Relaxed structures from a DFT study of a neutral C atom on Si's site in clean Si(001)-2×1, strained by +1.5% in its plane

They can include metastable forms, forms that only their symmetry keeps from distorting, and reference structures, such as a clean host or a free molecule. Many lattices were held, and may come from another functional. Learned potentials proposed many of the starting structures, and made any amorphous part.

A slab (1 C, 32 H and 223 Si atoms), relaxed in r2SCAN+rVV10 with the first 64 atoms held:
256
Lattice="15.6054 0 0 0 15.6054 0 0 0 30" pbc="T T F"
H 1.144 1.951 6
H 2.758 1.951 6
H 5.045 1.951 6
H 6.659 1.951 6
H 8.946 1.951 6
H 10.56 1.951 6
H 12.848 1.951 6
H 14.462 1.951 6
H 1.144 5.852 6
H 2.758 5.852 6
H 5.045 5.852 6
H 6.659 5.852 6
H 8.946 5.852 6
H 10.56 5.852 6
H 12.848 5.852 6
H 14.462 5.852 6
H 1.144 9.753 6
H 2.758 9.753 6
H 5.045 9.753 6
H 6.659 9.753 6
H 8.946 9.753 6
H 10.56 9.753 6
H 12.848 9.753 6
H 14.462 9.753 6
H 1.144 13.655 6
H 2.758 13.655 6
H 5.045 13.655 6
H 6.659 13.655 6
H 8.946 13.655 6
H 10.56 13.655 6
H 12.848 13.655 6
H 14.462 13.655 6
Si 0 1.951 6.955
Si 3.901 1.951 6.955
Si 7.803 1.951 6.955
Si 11.704 1.951 6.955
Si 0 5.852 6.955
Si 3.901 5.852 6.955
Si 7.803 5.852 6.955
Si 11.704 5.852 6.955
Si 0 9.753 6.955
Si 3.901 9.753 6.955
Si 7.803 9.753 6.955
Si 11.704 9.753 6.955
Si 0 13.655 6.955
Si 3.901 13.655 6.955
Si 7.803 13.655 6.955
Si 11.704 13.655 6.955
Si 0 0 8.3
Si 3.901 0 8.3
Si 7.803 0 8.3
Si 11.704 0 8.3
Si 0 3.901 8.3
Si 3.901 3.901 8.3
Si 7.803 3.901 8.3
Si 11.704 3.901 8.3
Si 0 7.803 8.3
Si 3.901 7.803 8.3
Si 7.803 7.803 8.3
Si 11.704 7.803 8.3
Si 0 11.704 8.3
Si 3.901 11.704 8.3
Si 7.803 11.704 8.3
Si 11.704 11.704 8.3
Si 1.951 -0.001 9.638
Si 5.852 -0.001 9.648
Si 9.754 -0.001 9.638
Si 1.95 3.901 9.638
Si 5.852 3.901 9.647
Si 9.753 3.901 9.638
Si 13.655 3.9 9.647
Si 1.951 7.802 9.638
Si 5.852 7.803 9.647
Si 9.754 7.803 9.638
Si 13.655 7.803 9.647
Si 1.95 11.704 9.638
Si 5.852 11.705 9.648
Si 9.753 11.705 9.638
Si 13.655 11.707 9.649
Si 13.655 15.602 9.649
Si 1.95 1.95 10.976
Si 5.852 1.949 10.994
Si 9.754 1.95 10.976
Si 13.655 1.948 10.993
Si 1.95 5.852 10.976
Si 5.852 5.852 10.993
Si 9.754 5.852 10.976
Si 13.654 5.852 10.994
Si 1.95 9.753 10.976
Si 5.852 9.754 10.994
Si 9.754 9.754 10.976
Si 13.655 9.755 10.993
Si 1.951 13.654 10.978
Si 5.852 13.655 10.998
Si 9.752 13.655 10.978
Si 13.654 13.654 11.004
Si 0.009 1.948 12.327
Si 3.89 1.95 12.328
Si 7.814 1.948 12.328
Si 11.695 1.949 12.327
Si 0.01 5.852 12.328
Si 3.89 5.851 12.327
Si 7.813 5.851 12.327
Si 11.693 5.851 12.328
Si 0.009 9.754 12.327
Si 3.89 9.755 12.328
Si 7.814 9.753 12.328
Si 11.694 9.755 12.327
Si 0.016 13.655 12.337
Si 3.89 13.653 12.332
Si 7.814 13.654 12.332
Si 11.688 13.654 12.337
Si 0.014 0.004 13.68
Si 3.881 0.001 13.673
Si 7.813 0.001 13.676
Si 11.68 0.004 13.677
Si 0.018 3.898 13.667
Si 3.89 3.9 13.67
Si 7.823 3.9 13.668
Si 11.695 3.898 13.669
Si 0.008 7.805 13.67
Si 3.881 7.803 13.667
Si 7.813 7.802 13.67
Si 11.685 7.805 13.667
Si 0.023 11.699 13.677
Si 3.891 11.702 13.676
Si 7.823 11.701 13.673
Si 11.689 11.699 13.68
Si 5.843 0.002 14.984
Si 1.953 3.899 15.042
Si 5.859 3.9 14.978
Si 9.76 3.898 15.041
Si 13.662 3.898 14.98
Si 1.943 7.804 15.041
Si 5.844 7.802 14.978
Si 9.751 7.803 15.042
Si 13.646 7.805 14.981
Si 5.86 11.701 14.984
Si 13.662 11.705 14.984
Si 13.646 15.602 14.984
Si 1.951 0.009 15.058
Si 9.743 0.007 15.058
Si 1.96 11.696 15.057
Si 9.752 11.693 15.059
Si 13.654 1.947 16.31
Si 5.85 1.953 16.314
Si 5.852 5.851 16.305
Si 13.654 5.851 16.307
Si 5.852 9.749 16.314
Si 13.654 9.756 16.31
Si 5.851 13.654 16.308
Si 13.654 13.654 16.318
Si 1.962 1.966 16.419
Si 9.741 1.963 16.417
Si 1.942 5.852 16.387
Si 9.762 5.85 16.387
Si 1.962 9.739 16.417
Si 9.74 9.737 16.42
Si 1.944 13.655 16.403
Si 9.759 13.653 16.403
Si 11.75 1.949 17.698
Si 15.557 1.947 17.698
Si 3.968 1.978 17.725
Si 7.735 1.967 17.721
Si 3.935 5.851 17.676
Si 7.769 5.85 17.676
Si 11.752 5.85 17.693
Si 15.557 5.852 17.693
Si 3.968 9.735 17.721
Si 7.735 9.724 17.726
Si 11.75 9.756 17.698
Si 15.558 9.754 17.697
Si 11.754 13.65 17.711
Si 3.944 13.654 17.689
Si 7.759 13.653 17.689
Si 15.554 13.659 17.71
Si 3.989 0.001 19.023
Si 11.8 0.001 19.044
Si 11.745 3.9 19.036
Si 15.509 3.898 19.028
Si 11.799 7.805 19.028
Si 15.562 7.803 19.035
Si 3.932 11.705 19.033
Si 7.714 11.7 19.023
Si 15.508 11.701 19.044
Si 7.77 15.602 19.033
Si 15.567 0.006 19.058
Si 7.683 3.941 19.057
Si 3.966 3.95 19.073
Si 4.019 7.761 19.056
Si 7.737 7.751 19.073
Si 11.741 11.696 19.059
Si 1.995 0.007 20.248
Si 1.913 3.902 20.217
Si 9.71 3.884 20.212
Si 1.991 7.818 20.21
Si 9.79 7.8 20.218
Si 1.91 11.715 20.242
Si 9.708 11.694 20.249
Si 9.792 15.592 20.242
Si 5.88 0.028 20.476
Si 13.683 0.013 20.537
Si 13.624 3.903 20.509
Si 13.683 7.799 20.51
Si 5.822 11.673 20.476
Si 13.625 11.688 20.537
Si 5.827 4.154 20.608
Si 5.876 7.547 20.607
Si 9.742 1.942 21.541
Si 9.672 5.84 21.493
Si 2.031 5.862 21.49
Si 1.959 9.759 21.54
Si 1.977 1.966 21.554
Si 9.726 9.736 21.555
Si 9.748 13.645 21.561
Si 1.954 13.663 21.561
C 5.851 5.851 21.731
Si 5.851 2.024 21.838
Si 5.851 9.677 21.837
Si 13.655 1.978 21.935
Si 13.653 5.85 21.895
Si 13.652 9.723 21.935
Si 5.851 13.653 21.876
Si 13.654 13.653 21.914
Si 7.603 5.788 22.774
Si 4.097 5.914 22.771
Si 3.811 9.645 23.05
Si 3.831 1.813 23.076
Si 11.538 1.871 23.12
Si 0.17 2.084 23.114
Si 7.89 2.055 23.052
Si 0.197 5.759 23.056
Si 11.506 5.942 23.06
Si 11.532 9.616 23.115
Si 0.164 9.829 23.12
Si 7.872 9.888 23.075
Si 0.134 13.558 23.114
Si 7.917 13.565 23.091
Si 3.786 13.741 23.09
Si 11.569 13.749 23.112
Si 3.101 3.938 23.664
Si 8.6 7.762 23.665
Si 1.023 0.011 23.828
Si 8.773 0.022 23.83
Si 10.562 3.933 23.763
Si 1.141 7.768 23.76
Si 2.929 11.679 23.828
Si 10.681 11.689 23.828
Si 8.273 4.017 24.32
Si 3.43 7.684 24.318
Si 10.998 0.005 24.512
Si 0.884 3.956 24.459
Si 10.818 7.745 24.463
Si 0.705 11.695 24.513
Si 8.451 11.712 24.506
Si 3.255 15.593 24.507

A slab (1 C, 32 H and 223 Si atoms), relaxed in r2SCAN+rVV10 with the first 64 atoms held:
256
Lattice="15.6054 0 0 0 15.6054 0 0 0 30" pbc="T T F"
H 1.144 1.951 6
H 2.758 1.951 6
H 5.045 1.951 6
H 6.659 1.951 6
H 8.946 1.951 6
H 10.56 1.951 6
H 12.848 1.951 6
H 14.462 1.951 6
H 1.144 5.852 6
H 2.758 5.852 6
H 5.045 5.852 6
H 6.659 5.852 6
H 8.946 5.852 6
H 10.56 5.852 6
H 12.848 5.852 6
H 14.462 5.852 6
H 1.144 9.753 6
H 2.758 9.753 6
H 5.045 9.753 6
H 6.659 9.753 6
H 8.946 9.753 6
H 10.56 9.753 6
H 12.848 9.753 6
H 14.462 9.753 6
H 1.144 13.655 6
H 2.758 13.655 6
H 5.045 13.655 6
H 6.659 13.655 6
H 8.946 13.655 6
H 10.56 13.655 6
H 12.848 13.655 6
H 14.462 13.655 6
Si 0 1.951 6.955
Si 3.901 1.951 6.955
Si 7.803 1.951 6.955
Si 11.704 1.951 6.955
Si 0 5.852 6.955
Si 3.901 5.852 6.955
Si 7.803 5.852 6.955
Si 11.704 5.852 6.955
Si 0 9.753 6.955
Si 3.901 9.753 6.955
Si 7.803 9.753 6.955
Si 11.704 9.753 6.955
Si 0 13.655 6.955
Si 3.901 13.655 6.955
Si 7.803 13.655 6.955
Si 11.704 13.655 6.955
Si 0 0 8.3
Si 3.901 0 8.3
Si 7.803 0 8.3
Si 11.704 0 8.3
Si 0 3.901 8.3
Si 3.901 3.901 8.3
Si 7.803 3.901 8.3
Si 11.704 3.901 8.3
Si 0 7.803 8.3
Si 3.901 7.803 8.3
Si 7.803 7.803 8.3
Si 11.704 7.803 8.3
Si 0 11.704 8.3
Si 3.901 11.704 8.3
Si 7.803 11.704 8.3
Si 11.704 11.704 8.3
Si 5.853 -0.001 9.646
Si 9.754 -0.001 9.639
Si 13.654 -0.002 9.646
Si 1.95 3.899 9.641
Si 5.852 3.9 9.647
Si 9.753 3.9 9.638
Si 13.654 3.9 9.647
Si 1.951 7.804 9.641
Si 5.852 7.803 9.647
Si 9.754 7.802 9.638
Si 13.654 7.803 9.647
Si 1.95 11.708 9.642
Si 5.852 11.705 9.646
Si 9.753 11.704 9.639
Si 13.654 11.704 9.646
Si 1.951 15.601 9.642
Si 1.951 1.945 10.98
Si 5.854 1.948 10.993
Si 9.754 1.949 10.977
Si 13.654 1.948 10.992
Si 1.95 5.851 10.979
Si 5.852 5.852 10.992
Si 9.753 5.851 10.977
Si 13.654 5.851 10.992
Si 1.95 9.757 10.981
Si 5.852 9.755 10.993
Si 9.752 9.754 10.977
Si 13.652 9.755 10.993
Si 1.95 13.654 10.992
Si 5.854 13.655 10.993
Si 9.753 13.654 10.98
Si 13.652 13.654 10.993
Si 0.007 1.944 12.329
Si 3.895 1.947 12.329
Si 7.814 1.948 12.328
Si 11.694 1.947 12.328
Si 0.007 5.851 12.329
Si 3.894 5.851 12.329
Si 7.812 5.852 12.327
Si 11.694 5.85 12.327
Si 0.006 9.756 12.329
Si 3.894 9.759 12.33
Si 7.812 9.754 12.328
Si 11.692 9.754 12.329
Si -0.001 13.653 12.338
Si 3.902 13.656 12.338
Si 7.811 13.655 12.331
Si 11.694 13.652 12.332
Si 3.896 0.003 13.682
Si 7.814 -0.001 13.677
Si 0.018 3.896 13.667
Si 3.897 3.897 13.669
Si 7.823 3.899 13.668
Si 11.696 3.898 13.669
Si 0.003 7.805 13.67
Si 3.882 7.806 13.667
Si 7.81 7.803 13.67
Si 11.683 7.802 13.668
Si 0.005 11.7 13.682
Si 3.903 11.705 13.684
Si 7.821 11.704 13.673
Si 11.692 11.702 13.677
Si 11.685 15.603 13.674
Si 15.603 15.603 13.684
Si 5.861 0.012 15.008
Si 1.958 3.897 15.035
Si 5.863 3.899 14.984
Si 9.76 3.9 15.04
Si 13.662 3.894 14.982
Si 1.943 7.805 15.035
Si 5.843 7.807 14.982
Si 9.746 7.8 15.041
Si 13.643 7.802 14.985
Si 1.954 11.708 15.038
Si 5.873 11.703 15.006
Si 9.756 11.704 15.047
Si 13.645 11.689 15.008
Si 1.947 15.6 15.037
Si 9.75 15.601 15.048
Si 13.634 15.603 15.006
Si 5.876 1.969 16.345
Si 13.64 1.958 16.335
Si 13.66 5.847 16.303
Si 5.846 5.854 16.303
Si 5.866 9.743 16.334
Si 13.63 9.733 16.345
Si 13.638 13.645 16.335
Si 5.868 13.662 16.335
Si 1.955 1.943 16.384
Si 9.757 1.949 16.395
Si 9.753 5.85 16.393
Si 1.95 5.851 16.384
Si 1.946 9.759 16.384
Si 9.749 9.751 16.395
Si 1.95 13.654 16.396
Si 9.753 13.652 16.406
Si 15.571 1.937 17.687
Si 3.942 1.953 17.692
Si 7.798 1.978 17.734
Si 11.724 1.964 17.723
Si 11.755 5.843 17.683
Si 15.566 5.846 17.685
Si 3.939 5.855 17.685
Si 7.751 5.857 17.684
Si 7.782 9.737 17.723
Si 11.708 9.723 17.735
Si 15.564 9.749 17.692
Si 3.936 9.765 17.686
Si 11.728 13.639 17.729
Si 15.561 13.65 17.698
Si 3.945 13.658 17.698
Si 7.778 13.668 17.729
Si 3.99 0.004 19.033
Si 11.789 0.004 19.048
Si 3.927 3.905 19.025
Si 15.533 3.887 19.013
Si 3.973 7.815 19.013
Si 15.579 7.798 19.024
Si 3.93 11.709 19.041
Si 7.717 11.698 19.047
Si 15.516 11.698 19.033
Si 15.576 15.598 19.041
Si 7.798 0.025 19.074
Si 7.765 3.946 19.072
Si 11.71 3.927 19.065
Si 7.796 7.774 19.065
Si 11.741 7.754 19.071
Si 11.708 11.676 19.074
Si 1.914 3.905 20.247
Si 1.986 7.798 20.247
Si 9.819 0.074 20.299
Si 9.687 11.627 20.298
Si 1.911 11.705 20.25
Si 1.99 15.603 20.25
Si 9.738 4.184 20.365
Si 9.768 7.517 20.365
Si 5.883 0.012 20.503
Si 5.82 3.902 20.462
Si 13.638 3.884 20.458
Si 5.868 7.817 20.458
Si 13.686 7.8 20.461
Si 5.817 11.711 20.504
Si 13.624 11.689 20.503
Si 13.689 15.595 20.504
C 9.753 5.85 21.376
Si 1.95 1.952 21.553
Si 9.75 2.112 21.606
Si 1.951 5.852 21.57
Si 9.755 9.589 21.606
Si 1.95 9.751 21.553
Si 1.95 13.654 21.566
Si 9.753 13.653 21.566
Si 13.572 5.841 21.797
Si 5.934 5.861 21.797
Si 13.662 1.948 21.88
Si 5.839 1.967 21.88
Si 13.667 9.734 21.88
Si 5.844 9.752 21.881
Si 13.656 13.64 21.892
Si 5.85 13.666 21.892
Si 8.228 5.808 22.663
Si 11.278 5.894 22.662
Si 3.772 1.859 23.091
Si 0.127 2.048 23.092
Si 7.891 2.117 23.113
Si 0.052 5.749 23.08
Si 3.848 5.951 23.08
Si 11.615 9.585 23.112
Si 3.773 9.651 23.093
Si 0.128 9.84 23.09
Si 0.121 13.544 23.107
Si 7.927 13.608 23.095
Si 11.579 13.699 23.095
Si 3.778 13.762 23.107
Si 11.624 1.809 23.157
Si 7.881 9.892 23.158
Si 10.648 3.832 23.689
Si 8.858 7.869 23.689
Si 8.785 0.068 23.84
Si 2.917 3.925 23.807
Si 0.983 7.774 23.808
Si 10.721 11.633 23.84
Si 2.902 11.705 23.829
Si 0.998 15.6 23.828
Si 8.442 4.095 24.335
Si 11.065 7.606 24.334
Si 3.224 0.011 24.509
Si 0.681 3.913 24.481
Si 3.22 7.786 24.483
Si 0.675 11.689 24.508
Si 8.491 11.749 24.495
Si 11.014 15.558 24.495

A slab (1 C, 32 H and 223 Si atoms), relaxed in r2SCAN+rVV10 with the first 64 atoms held:
256
Lattice="15.6054 0 0 0 15.6054 0 0 0 30" pbc="T T F"
H 1.144 1.951 6
H 2.758 1.951 6
H 5.045 1.951 6
H 6.659 1.951 6
H 8.946 1.951 6
H 10.56 1.951 6
H 12.848 1.951 6
H 14.462 1.951 6
H 1.144 5.852 6
H 2.758 5.852 6
H 5.045 5.852 6
H 6.659 5.852 6
H 8.946 5.852 6
H 10.56 5.852 6
H 12.848 5.852 6
H 14.462 5.852 6
H 1.144 9.753 6
H 2.758 9.753 6
H 5.045 9.753 6
H 6.659 9.753 6
H 8.946 9.753 6
H 10.56 9.753 6
H 12.848 9.753 6
H 14.462 9.753 6
H 1.144 13.655 6
H 2.758 13.655 6
H 5.045 13.655 6
H 6.659 13.655 6
H 8.946 13.655 6
H 10.56 13.655 6
H 12.848 13.655 6
H 14.462 13.655 6
Si 0 1.951 6.955
Si 3.901 1.951 6.955
Si 7.803 1.951 6.955
Si 11.704 1.951 6.955
Si 0 5.852 6.955
Si 3.901 5.852 6.955
Si 7.803 5.852 6.955
Si 11.704 5.852 6.955
Si 0 9.753 6.955
Si 3.901 9.753 6.955
Si 7.803 9.753 6.955
Si 11.704 9.753 6.955
Si 0 13.655 6.955
Si 3.901 13.655 6.955
Si 7.803 13.655 6.955
Si 11.704 13.655 6.955
Si 0 0 8.3
Si 3.901 0 8.3
Si 7.803 0 8.3
Si 11.704 0 8.3
Si 0 3.901 8.3
Si 3.901 3.901 8.3
Si 7.803 3.901 8.3
Si 11.704 3.901 8.3
Si 0 7.803 8.3
Si 3.901 7.803 8.3
Si 7.803 7.803 8.3
Si 11.704 7.803 8.3
Si 0 11.704 8.3
Si 3.901 11.704 8.3
Si 7.803 11.704 8.3
Si 11.704 11.704 8.3
Si 1.95 0 9.639
Si 5.852 0 9.648
Si 9.755 0 9.639
Si 1.95 3.902 9.637
Si 5.852 3.901 9.647
Si 9.753 3.902 9.637
Si 13.655 3.903 9.648
Si 1.951 7.803 9.637
Si 5.852 7.802 9.646
Si 9.754 7.803 9.637
Si 13.655 7.803 9.648
Si 1.95 11.703 9.637
Si 5.852 11.703 9.646
Si 9.753 11.703 9.637
Si 13.655 11.703 9.648
Si 13.655 0 9.657
Si 1.949 1.952 10.976
Si 5.852 1.952 10.994
Si 9.755 1.953 10.976
Si 13.655 1.958 11.003
Si 1.95 5.853 10.976
Si 5.852 5.852 10.993
Si 9.754 5.853 10.976
Si 13.655 5.853 10.996
Si 1.951 9.753 10.976
Si 5.852 9.753 10.992
Si 9.754 9.753 10.976
Si 13.655 9.753 10.996
Si 13.655 13.647 11.003
Si 1.949 13.653 10.976
Si 5.852 13.653 10.994
Si 9.755 13.653 10.976
Si 0.015 1.959 12.337
Si 3.889 1.954 12.326
Si 7.816 1.952 12.326
Si 11.69 1.961 12.337
Si 0.012 5.854 12.33
Si 3.891 5.853 12.326
Si 7.813 5.853 12.326
Si 11.693 5.854 12.33
Si 0.013 9.75 12.33
Si 3.891 9.752 12.326
Si 7.813 9.751 12.326
Si 11.693 9.752 12.33
Si 0.015 13.645 12.337
Si 11.689 13.644 12.337
Si 3.889 13.652 12.326
Si 7.815 13.652 12.326
Si 0.009 0 13.667
Si 3.879 0 13.662
Si 7.816 -0.001 13.664
Si 11.685 0 13.665
Si 0.029 3.914 13.685
Si 3.89 3.904 13.671
Si 7.823 3.904 13.668
Si 11.685 3.915 13.688
Si 0.014 7.802 13.675
Si 3.884 7.802 13.669
Si 7.812 7.802 13.67
Si 11.684 7.803 13.673
Si 0.029 11.69 13.685
Si 3.891 11.701 13.671
Si 7.823 11.7 13.668
Si 11.685 11.691 13.688
Si 1.943 0 15.036
Si 5.845 -0.001 14.967
Si 9.752 -0.001 15.036
Si 13.647 -0.001 14.978
Si 5.859 3.902 14.974
Si 13.663 3.906 14.986
Si 1.952 7.802 15.048
Si 5.846 7.802 14.981
Si 9.745 7.802 15.047
Si 13.65 7.802 14.981
Si 5.86 11.702 14.974
Si 13.663 11.698 14.986
Si 1.971 3.921 15.066
Si 9.742 3.921 15.066
Si 1.971 11.684 15.067
Si 9.742 11.683 15.066
Si 5.852 1.948 16.295
Si 13.656 1.95 16.309
Si 5.853 5.848 16.307
Si 13.657 5.856 16.315
Si 13.657 9.747 16.315
Si 5.852 9.755 16.307
Si 5.852 13.656 16.295
Si 13.656 13.654 16.308
Si 1.947 1.95 16.391
Si 9.758 1.95 16.39
Si 1.979 5.881 16.435
Si 9.727 5.882 16.435
Si 1.979 9.723 16.435
Si 9.727 9.722 16.434
Si 1.948 13.655 16.391
Si 9.758 13.654 16.39
Si 3.944 1.949 17.677
Si 7.762 1.945 17.675
Si 11.751 1.949 17.694
Si 15.559 1.948 17.695
Si 3.995 5.892 17.746
Si 7.711 5.896 17.746
Si 11.746 5.852 17.695
Si 15.567 5.858 17.698
Si 3.995 9.712 17.746
Si 7.711 9.708 17.745
Si 15.567 9.749 17.697
Si 11.746 9.751 17.694
Si 3.944 13.655 17.677
Si 7.761 13.659 17.674
Si 11.752 13.654 17.694
Si 15.56 13.658 17.694
Si 3.988 -0.001 19.011
Si 7.776 -0.001 19.017
Si 11.8 -0.001 19.036
Si 15.567 0 19.045
Si 3.938 3.9 19.013
Si 7.717 3.899 19.002
Si 11.741 3.9 19.036
Si 15.519 3.901 19.029
Si 0.004 7.803 19.039
Si 11.755 7.801 19.024
Si 3.938 11.704 19.013
Si 7.717 11.704 19.001
Si 11.741 11.703 19.035
Si 15.518 11.705 19.029
Si 4.24 7.802 19.186
Si 7.504 7.802 19.199
Si 1.992 0.002 20.234
Si 1.92 3.904 20.23
Si 9.712 3.902 20.228
Si 2.078 7.805 20.22
Si 9.702 7.801 20.209
Si 1.92 11.704 20.23
Si 9.712 11.7 20.227
Si 9.794 15.604 20.234
Si 5.827 3.985 20.448
C 5.871 7.802 20.413
Si 5.828 11.618 20.447
Si 5.885 0 20.46
Si 13.686 -0.001 20.524
Si 13.627 3.901 20.502
Si 13.682 7.802 20.497
Si 13.627 11.702 20.502
Si 1.966 1.954 21.543
Si 9.75 1.951 21.542
Si 1.938 5.864 21.526
Si 9.759 5.865 21.519
Si 1.938 9.746 21.528
Si 9.759 9.737 21.517
Si 1.965 13.655 21.542
Si 9.751 13.65 21.542
Si 5.849 6.144 21.601
Si 5.849 9.459 21.6
Si 5.857 1.99 21.836
Si 5.858 13.614 21.835
Si 13.658 1.961 21.911
Si 13.647 5.854 21.888
Si 13.647 9.75 21.888
Si 13.659 13.642 21.911
Si 7.857 5.832 22.95
Si 7.858 9.767 22.948
Si 3.83 6.034 22.961
Si 3.831 9.571 22.963
Si 3.811 1.852 23.058
Si 11.56 1.864 23.104
Si 0.154 2.061 23.099
Si 7.905 2.055 23.055
Si 0.126 5.76 23.08
Si 11.566 5.967 23.087
Si 11.565 9.639 23.084
Si 0.125 9.843 23.081
Si 0.154 13.539 23.1
Si 7.905 13.544 23.055
Si 11.561 13.741 23.105
Si 3.812 13.751 23.054
Si 3.002 3.951 23.713
Si 3.002 11.651 23.713
Si 10.643 3.931 23.787
Si 1.026 7.801 23.788
Si 8.806 7.799 23.766
Si 10.642 11.676 23.787
Si 1.034 15.602 23.809
Si 8.764 15.602 23.81
Si 8.382 3.966 24.395
Si 8.382 11.633 24.394
Si 10.988 0 24.488
Si 0.786 3.932 24.463
Si 3.262 7.802 24.454
Si 11.021 7.803 24.527
Si 0.785 11.67 24.466
Si 3.267 15.603 24.47
